Relaxed surfaces of Hf5Pd25Te8 (I4/m)

Miller indices refer to the conventional cell with roughly a = 9.0 Å, c = 20.2 Å. A slab's termination, or an adsorbate's site, needn't be the most stable one. Unless it was free, the lattice is the bulk crystal's, which may come from another functional.

A (001) slab (10 Hf, 50 Pd and 16 Te atoms), relaxed in r2SCAN:
76
Lattice="8.9332 0 0 0 8.9332 0 0 0 32.4977" pbc="T T F"
Te 5.425 1.754 7.519
Te 1.754 3.508 7.519
Te 7.179 5.425 7.519
Te 3.508 7.179 7.519
Pd 4.467 0 9.248
Pd 3.572 2.672 9.24
Pd 6.262 3.572 9.24
Pd 0 4.467 9.248
Pd 2.672 5.361 9.24
Pd 5.361 6.262 9.24
Pd 7.176 0.875 9.284
Pd 0.875 1.757 9.284
Pd 8.059 7.176 9.284
Pd 1.757 8.059 9.284
Pd 0 0 11.204
Hf 2.638 0.886 11.209
Pd 5.327 1.801 11.203
Hf 8.047 2.638 11.209
Pd 1.801 3.607 11.203
Hf 4.467 4.467 11.203
Pd 7.132 5.327 11.203
Hf 0.886 6.295 11.209
Pd 3.607 7.132 11.203
Hf 6.295 8.047 11.209
Pd 7.177 0.877 13.13
Pd 0.877 1.756 13.13
Pd 8.056 7.177 13.13
Pd 1.756 8.056 13.13
Pd 4.467 0 13.159
Pd 3.573 2.673 13.164
Pd 6.26 3.573 13.164
Pd 0 4.467 13.159
Pd 2.673 5.36 13.164
Pd 5.36 6.26 13.164
Te 5.426 1.754 14.899
Te 1.754 3.507 14.899
Te 7.179 5.426 14.899
Te 3.507 7.179 14.899
Te 2.713 0.96 17.599
Te 7.973 2.713 17.599
Te 0.96 6.221 17.599
Te 6.221 7.973 17.599
Pd 4.467 0 19.339
Pd 7.14 0.893 19.334
Pd 0.893 1.793 19.334
Pd 0 4.467 19.339
Pd 8.04 7.14 19.334
Pd 1.793 8.04 19.334
Pd 3.59 2.71 19.368
Pd 6.223 3.59 19.368
Pd 2.71 5.343 19.368
Pd 5.343 6.223 19.368
Hf 0 0 21.295
Pd 2.666 0.86 21.295
Hf 5.352 1.828 21.288
Pd 8.073 2.666 21.295
Hf 1.828 3.581 21.288
Pd 4.467 4.467 21.294
Hf 7.105 5.352 21.288
Pd 0.86 6.267 21.295
Hf 3.581 7.105 21.288
Pd 6.267 8.073 21.295
Pd 4.467 0 23.249
Pd 3.592 2.709 23.214
Pd 6.224 3.592 23.214
Pd 0 4.467 23.249
Pd 2.709 5.341 23.214
Pd 5.341 6.224 23.214
Pd 7.138 0.894 23.257
Pd 0.894 1.795 23.257
Pd 8.039 7.138 23.257
Pd 1.795 8.039 23.257
Te 2.712 0.959 24.979
Te 7.974 2.712 24.979
Te 0.959 6.221 24.979
Te 6.221 7.974 24.979
